Relaxed structures from a DFT study of the etch step (*O)3Si(OH) + HF(g) → (*O)2SiF(OH) + *OH (HF breaking the Si-O back bond) on amorphous SiO2 with 4.1 OH per nm²

They can include metastable forms and reference structures, such as a clean host or a free molecule. Learned potentials proposed many of the starting structures, and made any amorphous part.

A slab (FH13O60Si29), relaxed in r2SCAN+rVV10 with the first 34 atoms held:
103
Lattice="12.0481 0 0 -0.1842 12.0409 0 0 0 25" pbc="T T F"
H 6.495 8.504 6
H 1.397 2.37 6.221
H 5.891 4.253 6.189
H 11.44 11.547 6.235
O 0.269 11.591 6.618
O 0.771 2.226 6.933
O 8.161 3.645 7.092
H 10.633 4.226 7.212
Si 6.606 3.958 7.436
Si 6.571 8.685 7.449
Si 0.771 0.764 7.654
O 7.192 10.182 7.744
H 2.94 4.14 7.884
Si 9.444 3.98 8.027
O 5.941 2.668 8.148
O 7.549 7.546 8.092
O 5.076 8.57 8.086
O 2.237 0.405 8.21
O 6.488 5.182 8.481
O 9.145 0.083 8.704
O 11.695 0.874 8.784
O 9.067 5.368 8.81
O 3.884 10.753 8.875
O 9.703 2.679 8.951
Si 7.654 6.183 8.968
Si 7.948 10.878 9.001
Si 3.326 0.06 9.347
Si 10.2 1.178 9.301
Si 4.285 9.267 9.312
O 8.806 9.659 9.647
O 2.968 8.441 9.835
O 6.863 11.426 10.101
O 5.329 9.28 10.562
O 2.308 11.819 10.685
Si 3.008 4.296 9.332
O 3.002 5.891 9.465
O 4.472 1.165 9.662
Si 5.362 2.518 9.667
O 4.38 3.749 9.986
O 1.803 3.591 10.159
O 7.319 6.417 10.536
Si 2.848 7.022 10.577
O 6.529 2.64 10.805
O 10.349 1.088 10.901
Si 9.201 9.472 11.214
O 1.409 6.788 11.293
O 10.694 9.979 11.49
O 11.733 3.263 11.568
O 4.134 7.032 11.579
Si 1.3 3.305 11.676
O 8.998 7.959 11.712
Si 7.111 11.491 11.705
O 9.054 3.179 11.78
Si 10.457 2.345 11.926
Si 4.96 8.404 11.912
O 7.959 0.87 12.024
Si 7.615 2.443 11.994
Si 7.652 7.085 11.963
Si 2.015 0.279 12.142
O 8.191 10.37 12.102
O 1.957 1.912 12.222
O 0.341 11.774 12.359
O 6.408 8.004 12.488
O 1.694 4.566 12.651
O 5.876 11.333 12.739
Si 1.183 6.115 12.757
Si 11.452 10.55 12.797
O 3.974 9.263 12.854
O 7.929 6.052 13.17
O 0.269 9.29 13.327
O 2.768 11.623 13.269
O 10.717 1.793 13.411
O 11.72 6.133 13.364
O 7.139 2.762 13.515
O 1.977 7.154 13.736
O 10.408 11.185 13.88
Si 3.371 10.279 13.962
Si 1.187 8.447 14.369
Si 5.95 11.289 14.392
Si 10.327 0.645 14.485
H 8.026 10.465 14.599
Si 8.229 6.485 14.723
O 9.697 7.198 14.737
O 8.746 0.874 14.77
Si 7.423 1.819 14.824
Si 11.19 6.619 14.843
O 2.291 9.494 14.888
O 7.125 10.278 14.887
O 4.57 10.691 14.944
O 6.226 0.751 14.963
H 7.034 8.372 15.139
O 7.104 7.429 15.354
O 0.149 7.769 15.42
O 8.327 5.134 15.634
O 11.193 0.772 15.829
H 7.579 3.736 15.948
O 11.065 5.357 15.864
H 9.226 4.97 15.973
O 7.508 2.764 16.139
H 11.805 4.796 16.102
H 10.863 1.416 16.475
H 8.875 2.648 16.899
F 9.789 2.709 17.209

A slab (FH13O60Si29), relaxed in r2SCAN+rVV10 with the first 34 atoms held:
103
Lattice="12.0481 0 0 -0.1842 12.0409 0 0 0 25" pbc="T T F"
H 6.495 8.504 6
H 1.397 2.37 6.221
H 5.891 4.253 6.189
H 11.44 11.547 6.235
O 0.269 11.591 6.618
O 0.771 2.226 6.933
O 8.161 3.645 7.092
H 10.633 4.226 7.212
Si 6.606 3.958 7.436
Si 6.571 8.685 7.449
Si 0.771 0.764 7.654
O 7.192 10.182 7.744
H 2.94 4.14 7.884
Si 9.444 3.98 8.027
O 5.941 2.668 8.148
O 7.549 7.546 8.092
O 5.076 8.57 8.086
O 2.237 0.405 8.21
O 6.488 5.182 8.481
O 9.145 0.083 8.704
O 11.695 0.874 8.784
O 9.067 5.368 8.81
O 3.884 10.753 8.875
O 9.703 2.679 8.951
Si 7.654 6.183 8.968
Si 7.948 10.878 9.001
Si 3.326 0.06 9.347
Si 10.2 1.178 9.301
Si 4.285 9.267 9.312
O 8.806 9.659 9.647
O 2.968 8.441 9.835
O 6.863 11.426 10.101
O 5.329 9.28 10.562
O 2.308 11.819 10.685
Si 3.01 4.296 9.33
O 2.997 5.89 9.474
O 4.472 1.166 9.663
Si 5.361 2.52 9.665
O 4.385 3.754 9.985
O 1.81 3.57 10.145
O 7.337 6.414 10.543
Si 2.837 7.024 10.583
O 6.532 2.644 10.8
O 10.356 1.089 10.9
Si 9.195 9.481 11.217
O 1.397 6.792 11.295
O 10.689 9.987 11.476
O 11.748 3.262 11.559
O 4.123 7.039 11.587
O 9.069 3.194 11.74
Si 1.316 3.303 11.669
O 9.003 7.971 11.733
Si 7.109 11.503 11.707
Si 10.467 2.356 11.909
Si 4.957 8.406 11.914
O 7.977 0.879 12.01
Si 7.637 2.452 11.968
Si 7.659 7.091 11.97
Si 2.008 0.28 12.138
O 8.175 10.371 12.101
O 1.969 1.911 12.222
O 0.324 11.794 12.334
O 6.405 7.999 12.482
O 1.721 4.566 12.627
O 5.867 11.394 12.746
Si 1.17 6.1 12.755
Si 11.463 10.549 12.775
O 3.998 9.271 12.877
O 7.939 6.08 13.198
O 0.294 9.304 13.298
O 2.736 11.606 13.271
O 10.696 1.815 13.405
O 11.705 6.096 13.351
O 7.201 2.781 13.5
O 1.956 7.141 13.739
O 10.423 11.174 13.867
Si 3.352 10.274 13.974
Si 1.152 8.427 14.366
Si 5.916 11.38 14.398
Si 10.364 0.635 14.458
O 8.772 0.82 14.767
Si 7.5 1.839 14.803
Si 8.142 6.514 14.76
Si 11.306 6.404 14.929
O 2.28 9.466 14.891
O 7.131 10.424 14.916
O 4.545 10.757 14.942
H 8.006 10.827 14.874
O 6.24 0.843 14.974
O 9.721 6.652 15.019
H 7.308 8.711 15.007
O 7.307 7.773 15.27
O 0.073 7.761 15.377
O 7.505 5.323 15.713
O 11.261 0.743 15.784
H 7.567 3.796 15.905
O 11.774 5.203 15.885
O 7.759 2.826 16.068
H 11.156 4.516 16.17
H 11.127 1.534 16.322
H 6.866 5.696 16.329
H 9.171 2.957 16.541
F 10.122 3.103 16.746

A slab (FH13O60Si29), relaxed in r2SCAN+rVV10 with the first 34 atoms held:
103
Lattice="12.0481 0 0 -0.1842 12.0409 0 0 0 25" pbc="T T F"
H 6.495 8.504 6
H 1.397 2.37 6.221
H 5.891 4.253 6.189
H 11.44 11.547 6.235
O 0.269 11.591 6.618
O 0.771 2.226 6.933
O 8.161 3.645 7.092
H 10.633 4.226 7.212
Si 6.606 3.958 7.436
Si 6.571 8.685 7.449
Si 0.771 0.764 7.654
O 7.192 10.182 7.744
H 2.94 4.14 7.884
Si 9.444 3.98 8.027
O 5.941 2.668 8.148
O 7.549 7.546 8.092
O 5.076 8.57 8.086
O 2.237 0.405 8.21
O 6.488 5.182 8.481
O 9.145 0.083 8.704
O 11.695 0.874 8.784
O 9.067 5.368 8.81
O 3.884 10.753 8.875
O 9.703 2.679 8.951
Si 7.654 6.183 8.968
Si 7.948 10.878 9.001
Si 3.326 0.06 9.347
Si 10.2 1.178 9.301
Si 4.285 9.267 9.312
O 8.806 9.659 9.647
O 2.968 8.441 9.835
O 6.863 11.426 10.101
O 5.329 9.28 10.562
O 2.308 11.819 10.685
Si 3.01 4.297 9.331
O 3.003 5.892 9.467
O 4.472 1.166 9.663
Si 5.362 2.52 9.666
O 4.382 3.751 9.986
O 1.807 3.585 10.155
O 7.331 6.407 10.543
Si 2.842 7.023 10.578
O 6.532 2.649 10.8
O 10.354 1.086 10.9
Si 9.194 9.475 11.218
O 1.4 6.788 11.287
O 10.688 9.977 11.49
O 11.74 3.259 11.561
O 4.124 7.037 11.585
Si 1.307 3.304 11.673
O 8.996 7.963 11.726
Si 7.11 11.501 11.707
O 9.067 3.188 11.754
Si 10.463 2.346 11.919
Si 4.956 8.407 11.913
O 7.968 0.88 12.007
Si 7.63 2.452 11.975
Si 7.652 7.085 11.969
Si 2.009 0.279 12.139
O 8.179 10.372 12.102
O 1.961 1.912 12.223
O 0.332 11.779 12.34
O 6.404 8.003 12.477
O 1.698 4.567 12.644
Si 1.169 6.111 12.75
O 5.87 11.377 12.746
Si 11.458 10.547 12.79
O 3.988 9.271 12.866
O 7.913 6.077 13.207
O 0.281 9.294 13.319
O 2.747 11.614 13.272
O 10.709 1.798 13.407
O 11.706 6.127 13.35
O 7.181 2.783 13.502
O 1.967 7.144 13.732
O 10.429 11.183 13.882
Si 3.361 10.278 13.968
Si 1.173 8.433 14.369
Si 5.923 11.363 14.398
Si 10.34 0.642 14.478
O 8.74 0.818 14.736
Si 8.148 6.576 14.747
Si 7.469 1.837 14.806
H 8.018 10.754 14.822
Si 11.223 6.519 14.881
O 9.7 7.012 14.857
O 2.291 9.474 14.89
O 7.128 10.398 14.921
O 4.554 10.737 14.943
O 6.218 0.828 14.966
H 7.194 8.67 15.071
O 7.171 7.719 15.285
O 0.128 7.75 15.408
O 11.183 0.792 15.829
O 7.798 5.323 15.756
H 7.716 3.768 15.907
O 11.272 5.24 15.865
O 7.68 2.79 16.096
H 0.052 4.823 16.105
H 10.788 1.333 16.536
H 7.379 5.651 16.559
H 8.896 2.476 17.038
F 9.695 2.27 17.536

A slab (FH13O60Si29), relaxed in r2SCAN+rVV10 with the first 34 atoms held:
103
Lattice="12.0481 0 0 -0.1842 12.0409 0 0 0 25" pbc="T T F"
H 6.495 8.504 6
H 1.397 2.37 6.221
H 5.891 4.253 6.189
H 11.44 11.547 6.235
O 0.269 11.591 6.618
O 0.771 2.226 6.933
O 8.161 3.645 7.092
H 10.633 4.226 7.212
Si 6.606 3.958 7.436
Si 6.571 8.685 7.449
Si 0.771 0.764 7.654
O 7.192 10.182 7.744
H 2.94 4.14 7.884
Si 9.444 3.98 8.027
O 5.941 2.668 8.148
O 7.549 7.546 8.092
O 5.076 8.57 8.086
O 2.237 0.405 8.21
O 6.488 5.182 8.481
O 9.145 0.083 8.704
O 11.695 0.874 8.784
O 9.067 5.368 8.81
O 3.884 10.753 8.875
O 9.703 2.679 8.951
Si 7.654 6.183 8.968
Si 7.948 10.878 9.001
Si 3.326 0.06 9.347
Si 10.2 1.178 9.301
Si 4.285 9.267 9.312
O 8.806 9.659 9.647
O 2.968 8.441 9.835
O 6.863 11.426 10.101
O 5.329 9.28 10.562
O 2.308 11.819 10.685
Si 3.013 4.297 9.329
O 3 5.892 9.466
O 4.47 1.167 9.662
Si 5.362 2.519 9.667
O 4.386 3.754 9.985
O 1.812 3.579 10.15
O 7.339 6.41 10.544
Si 2.842 7.022 10.578
O 6.528 2.636 10.805
O 10.356 1.094 10.9
Si 9.195 9.476 11.217
O 1.402 6.791 11.289
O 11.74 3.274 11.547
O 10.685 9.993 11.49
O 4.128 7.032 11.581
O 9.056 3.194 11.745
Si 1.308 3.307 11.668
O 9.004 7.966 11.727
Si 7.11 11.5 11.704
Si 10.46 2.367 11.903
Si 4.96 8.401 11.911
O 7.975 0.874 12.013
Si 7.628 2.446 11.981
Si 7.662 7.084 11.975
Si 2.011 0.28 12.141
O 8.177 10.369 12.102
O 1.955 1.912 12.221
O 0.332 11.785 12.358
O 6.408 7.999 12.478
O 1.704 4.568 12.636
O 5.866 11.371 12.735
Si 1.17 6.109 12.751
Si 11.448 10.557 12.796
O 3.984 9.264 12.859
O 7.937 6.079 13.208
O 11.699 6.121 13.34
O 0.259 9.302 13.333
O 2.756 11.615 13.269
O 10.705 1.83 13.398
O 7.183 2.771 13.508
O 1.954 7.152 13.733
O 10.4 11.196 13.878
Si 3.365 10.274 13.962
Si 1.165 8.441 14.372
Si 5.932 11.338 14.386
Si 10.336 0.665 14.453
H 8.04 10.667 14.698
O 8.759 0.868 14.767
Si 7.445 1.836 14.828
Si 8.161 6.536 14.769
Si 11.26 6.501 14.879
O 9.722 6.943 14.898
O 2.285 9.483 14.885
O 7.142 10.37 14.887
O 4.564 10.713 14.938
O 6.221 0.796 14.965
H 7.179 8.624 15.053
O 7.181 7.682 15.292
O 0.118 7.766 15.415
O 11.259 0.78 15.77
O 11.536 5.184 15.786
O 7.851 5.279 15.763
H 7.843 3.705 15.916
O 7.526 2.785 16.128
H 11.326 1.629 16.211
H 7.105 5.414 16.369
H 11.772 5.316 16.706
H 6.337 3.527 17.057
F 5.889 4.283 17.413

A slab (FH13O60Si29), relaxed in r2SCAN+rVV10 with the first 34 atoms held:
103
Lattice="12.0481 0 0 -0.1842 12.0409 0 0 0 25" pbc="T T F"
H 6.495 8.504 6
H 1.397 2.37 6.221
H 5.891 4.253 6.189
H 11.44 11.547 6.235
O 0.269 11.591 6.618
O 0.771 2.226 6.933
O 8.161 3.645 7.092
H 10.633 4.226 7.212
Si 6.606 3.958 7.436
Si 6.571 8.685 7.449
Si 0.771 0.764 7.654
O 7.192 10.182 7.744
H 2.94 4.14 7.884
Si 9.444 3.98 8.027
O 5.941 2.668 8.148
O 7.549 7.546 8.092
O 5.076 8.57 8.086
O 2.237 0.405 8.21
O 6.488 5.182 8.481
O 9.145 0.083 8.704
O 11.695 0.874 8.784
O 9.067 5.368 8.81
O 3.884 10.753 8.875
O 9.703 2.679 8.951
Si 7.654 6.183 8.968
Si 7.948 10.878 9.001
Si 3.326 0.06 9.347
Si 10.2 1.178 9.301
Si 4.285 9.267 9.312
O 8.806 9.659 9.647
O 2.968 8.441 9.835
O 6.863 11.426 10.101
O 5.329 9.28 10.562
O 2.308 11.819 10.685
Si 2.954 4.271 9.352
O 2.986 5.868 9.493
Si 5.347 2.515 9.645
O 4.482 1.149 9.659
O 4.323 3.703 10.002
O 1.723 3.585 10.189
O 7.35 6.43 10.542
Si 2.87 7.022 10.589
O 6.593 2.657 10.673
O 10.273 1.039 10.903
Si 9.256 9.497 11.199
O 1.454 6.784 11.342
O 10.804 9.875 11.399
O 4.166 7.042 11.576
Si 1.277 3.249 11.725
O 9.012 8.004 11.733
Si 7.143 11.516 11.712
O 11.715 3.074 11.78
O 9.046 3.137 11.902
Si 4.986 8.416 11.919
Si 10.381 2.193 12.039
Si 7.541 2.51 11.971
Si 7.679 7.114 11.966
Si 2.039 0.267 12.147
O 8.339 10.502 12.07
O 7.822 0.937 12.152
O 2.019 1.893 12.244
O 0.355 11.756 12.299
O 6.441 8.041 12.478
O 1.677 4.522 12.676
Si 11.644 10.385 12.673
O 5.917 11.248 12.739
Si 1.22 6.082 12.786
O 4.013 9.251 12.894
O 0.607 9.192 13.075
O 7.953 6.102 13.187
O 6.777 3.057 13.286
O 2.774 11.605 13.278
O 11.744 6.159 13.352
O 10.442 1.478 13.482
O 2.062 7.037 13.815
O 10.685 10.832 13.905
Si 3.432 10.295 13.983
Si 1.313 8.406 14.318
Si 6.005 11.417 14.38
Si 10.75 0.29 14.535
O 6.279 0.932 14.802
Si 6.706 2.478 14.793
Si 8.194 6.547 14.75
Si 11.241 6.624 14.849
O 9.719 7.106 14.834
O 2.37 9.474 14.915
O 4.618 10.809 14.938
O 7.216 10.545 14.993
H 7.23 8.588 15.101
H 8.048 11.01 15.219
O 0.077 0.748 15.268
O 7.155 7.64 15.29
O 0.145 7.879 15.317
F 8.203 2.505 15.389
O 9.498 0.126 15.571
O 7.963 5.237 15.688
H 9.075 0.955 15.831
O 5.747 3.329 15.75
H 8.724 4.675 15.857
O 11.289 5.37 15.881
H 0.434 0.184 15.958
H 6.099 4.204 15.962
H 0.037 4.84 15.955

A slab (FH13O60Si29), relaxed in r2SCAN+rVV10 with the first 34 atoms held:
103
Lattice="12.0481 0 0 -0.1842 12.0409 0 0 0 25" pbc="T T F"
H 6.495 8.504 6
H 1.397 2.37 6.221
H 5.891 4.253 6.189
H 11.44 11.547 6.235
O 0.269 11.591 6.618
O 0.771 2.226 6.933
O 8.161 3.645 7.092
H 10.633 4.226 7.212
Si 6.606 3.958 7.436
Si 6.571 8.685 7.449
Si 0.771 0.764 7.654
O 7.192 10.182 7.744
H 2.94 4.14 7.884
Si 9.444 3.98 8.027
O 5.941 2.668 8.148
O 7.549 7.546 8.092
O 5.076 8.57 8.086
O 2.237 0.405 8.21
O 6.488 5.182 8.481
O 9.145 0.083 8.704
O 11.695 0.874 8.784
O 9.067 5.368 8.81
O 3.884 10.753 8.875
O 9.703 2.679 8.951
Si 7.654 6.183 8.968
Si 7.948 10.878 9.001
Si 3.326 0.06 9.347
Si 10.2 1.178 9.301
Si 4.285 9.267 9.312
O 8.806 9.659 9.647
O 2.968 8.441 9.835
O 6.863 11.426 10.101
O 5.329 9.28 10.562
O 2.308 11.819 10.685
Si 2.953 4.271 9.351
O 2.977 5.867 9.497
Si 5.345 2.516 9.643
O 4.481 1.15 9.66
O 4.325 3.707 10.001
O 1.727 3.574 10.184
O 7.355 6.43 10.544
Si 2.865 7.023 10.592
O 6.594 2.656 10.667
O 10.27 1.043 10.904
Si 9.258 9.5 11.2
O 1.451 6.786 11.348
O 10.804 9.879 11.4
O 4.165 7.04 11.575
Si 1.278 3.25 11.72
O 9.012 8.009 11.738
Si 7.143 11.516 11.711
O 11.714 3.08 11.772
O 9.04 3.144 11.898
Si 4.984 8.416 11.919
Si 10.379 2.203 12.034
Si 7.539 2.51 11.965
Si 7.681 7.115 11.969
Si 2.04 0.264 12.148
O 8.34 10.505 12.069
O 7.819 0.939 12.154
O 2.013 1.892 12.253
O 0.353 11.762 12.295
O 6.438 8.036 12.479
O 1.682 4.521 12.667
Si 11.64 10.394 12.677
O 5.916 11.244 12.735
Si 1.214 6.077 12.791
O 4.011 9.253 12.891
O 0.603 9.203 13.081
O 7.964 6.105 13.191
O 6.765 3.062 13.275
O 11.73 6.147 13.342
O 2.778 11.604 13.277
O 10.439 1.507 13.488
O 2.043 7.039 13.822
O 10.671 10.849 13.898
Si 3.43 10.292 13.986
Si 1.305 8.416 14.324
Si 6.003 11.411 14.374
Si 10.751 0.301 14.532
O 6.263 0.93 14.791
Si 6.65 2.481 14.776
Si 8.188 6.534 14.76
Si 11.286 6.594 14.857
O 9.74 6.99 14.893
O 2.376 9.466 14.917
O 4.624 10.798 14.937
O 7.229 10.56 14.988
H 7.29 8.62 15.091
H 8.053 11.04 15.216
O 0.11 0.597 15.282
O 7.201 7.675 15.29
O 0.126 7.899 15.315
H 0.372 1.505 15.441
F 8.138 2.546 15.409
O 9.484 0.173 15.555
O 5.656 3.322 15.704
H 8.492 4.532 15.726
O 7.852 5.247 15.7
H 9.044 1.004 15.776
O 11.592 5.317 15.821
H 5.965 4.218 15.893
H 11.797 5.496 16.74

A slab (FH13O60Si29), relaxed in r2SCAN+rVV10 with the first 34 atoms held:
103
Lattice="12.0481 0 0 -0.1842 12.0409 0 0 0 25" pbc="T T F"
H 6.495 8.504 6
H 1.397 2.37 6.221
H 5.891 4.253 6.189
H 11.44 11.547 6.235
O 0.269 11.591 6.618
O 0.771 2.226 6.933
O 8.161 3.645 7.092
H 10.633 4.226 7.212
Si 6.606 3.958 7.436
Si 6.571 8.685 7.449
Si 0.771 0.764 7.654
O 7.192 10.182 7.744
H 2.94 4.14 7.884
Si 9.444 3.98 8.027
O 5.941 2.668 8.148
O 7.549 7.546 8.092
O 5.076 8.57 8.086
O 2.237 0.405 8.21
O 6.488 5.182 8.481
O 9.145 0.083 8.704
O 11.695 0.874 8.784
O 9.067 5.368 8.81
O 3.884 10.753 8.875
O 9.703 2.679 8.951
Si 7.654 6.183 8.968
Si 7.948 10.878 9.001
Si 3.326 0.06 9.347
Si 10.2 1.178 9.301
Si 4.285 9.267 9.312
O 8.806 9.659 9.647
O 2.968 8.441 9.835
O 6.863 11.426 10.101
O 5.329 9.28 10.562
O 2.308 11.819 10.685
Si 2.952 4.265 9.352
O 2.968 5.864 9.493
Si 5.349 2.515 9.645
O 4.478 1.149 9.658
O 4.323 3.704 9.999
O 1.722 3.575 10.189
O 7.357 6.475 10.526
O 6.606 2.641 10.643
Si 2.866 7.02 10.586
O 10.262 1.035 10.904
Si 9.273 9.533 11.195
O 1.453 6.795 11.35
O 10.82 9.91 11.388
O 4.168 7.032 11.565
Si 1.284 3.242 11.727
Si 7.157 11.561 11.707
O 11.724 3.053 11.786
O 9.008 8.059 11.772
O 9.047 3.142 11.902
Si 4.994 8.399 11.913
Si 10.37 2.196 12.038
Si 7.509 2.572 11.99
Si 7.7 7.121 11.955
O 8.382 10.566 12.07
Si 2.065 0.272 12.156
O 7.756 0.983 12.178
O 2.045 1.896 12.25
O 0.375 11.78 12.338
O 6.438 7.997 12.505
O 1.683 4.523 12.67
Si 11.638 10.419 12.681
Si 1.214 6.078 12.786
O 5.978 11.158 12.753
O 4.026 9.23 12.901
O 8.044 6.033 13.076
O 0.59 9.216 13.079
O 6.688 3.252 13.18
O 2.813 11.599 13.278
O 11.738 6.141 13.354
O 10.422 1.484 13.484
O 2.036 7.043 13.828
H 7.188 3.639 13.92
O 10.642 10.857 13.895
Si 3.444 10.28 13.985
Si 1.285 8.419 14.316
H 7.985 9.836 14.348
Si 6.136 11.061 14.378
Si 10.704 0.314 14.553
Si 8.279 6.127 14.68
O 7.141 9.836 14.818
Si 11.296 6.547 14.888
O 9.72 6.836 14.948
O 2.362 9.475 14.91
O 4.661 10.743 14.947
O 6.894 0.382 15.028
O 8.233 4.561 15.105
O 0.031 0.726 15.307
O 0.092 7.904 15.295
H 7.027 7.9 15.286
O 7.139 6.954 15.46
O 9.473 0.218 15.592
O 11.577 5.345 15.936
H 0.334 0.183 16.037
H 8.31 4.247 16.008
H 0.416 4.999 16.045
Si 8.025 0.612 16.165
F 8 2.146 16.538
H 7.582 10.921 17.55
O 7.528 11.878 17.543

A slab (FH13O60Si29), relaxed in r2SCAN+rVV10 with the first 34 atoms held:
103
Lattice="12.0481 0 0 -0.1842 12.0409 0 0 0 25" pbc="T T F"
H 6.495 8.504 6
H 1.397 2.37 6.221
H 5.891 4.253 6.189
H 11.44 11.547 6.236
O 0.269 11.59 6.618
O 0.771 2.226 6.933
O 8.161 3.645 7.092
H 10.634 4.226 7.212
Si 6.606 3.958 7.436
Si 6.571 8.685 7.449
Si 0.771 0.764 7.654
O 7.192 10.182 7.744
H 2.94 4.14 7.884
Si 9.444 3.98 8.027
O 5.941 2.668 8.148
O 7.549 7.546 8.092
O 5.076 8.57 8.086
O 2.237 0.405 8.21
O 6.488 5.182 8.481
O 9.145 0.083 8.704
O 11.695 0.874 8.784
O 9.067 5.368 8.81
O 3.884 10.753 8.875
O 9.703 2.679 8.951
Si 7.654 6.183 8.968
Si 7.948 10.878 9
Si 3.326 0.06 9.346
Si 10.2 1.178 9.301
Si 4.285 9.267 9.312
O 8.806 9.659 9.647
O 2.968 8.441 9.835
O 6.863 11.426 10.101
O 5.329 9.28 10.562
O 2.308 11.819 10.685
Si 2.952 4.27 9.352
O 2.981 5.867 9.494
Si 5.347 2.516 9.646
O 4.482 1.149 9.66
O 4.323 3.704 10.002
O 1.723 3.583 10.188
O 7.352 6.432 10.542
Si 2.869 7.022 10.589
O 6.591 2.659 10.676
O 10.274 1.039 10.903
Si 9.256 9.499 11.199
O 1.454 6.787 11.345
O 10.804 9.88 11.398
O 4.167 7.04 11.574
Si 1.279 3.249 11.725
O 9.013 8.007 11.736
Si 7.142 11.516 11.711
O 11.717 3.072 11.782
O 9.046 3.137 11.9
Si 4.985 8.415 11.918
Si 10.382 2.193 12.039
Si 7.542 2.51 11.973
Si 7.68 7.115 11.967
Si 2.042 0.268 12.148
O 8.339 10.504 12.07
O 7.82 0.937 12.153
O 2.022 1.893 12.244
O 0.356 11.759 12.302
O 6.44 8.04 12.478
O 1.68 4.523 12.674
Si 11.644 10.388 12.673
O 5.915 11.244 12.736
Si 1.219 6.081 12.788
O 4.01 9.249 12.892
O 0.605 9.194 13.074
O 7.955 6.101 13.186
O 6.782 3.059 13.289
O 2.777 11.605 13.278
O 11.744 6.157 13.357
O 10.439 1.479 13.482
O 2.06 7.038 13.817
O 10.682 10.835 13.904
Si 3.432 10.294 13.982
Si 1.31 8.409 14.317
Si 6.003 11.415 14.376
Si 10.748 0.293 14.536
O 6.267 0.931 14.795
Si 6.689 2.477 14.794
Si 8.189 6.537 14.752
Si 11.254 6.613 14.862
O 9.723 7.061 14.857
O 2.368 9.476 14.914
O 4.62 10.802 14.937
O 7.22 10.551 14.989
H 7.246 8.594 15.089
H 8.049 11.021 15.218
O 0.075 0.75 15.271
O 7.167 7.648 15.287
O 0.142 7.885 15.317
F 8.176 2.505 15.414
O 9.496 0.128 15.573
O 5.71 3.323 15.736
O 7.919 5.23 15.683
H 9.075 0.955 15.84
H 6.046 4.205 15.942
H 8.666 4.657 15.874
O 11.342 5.369 15.902
H 0.409 0.206 15.987
H 0.131 4.928 16.054
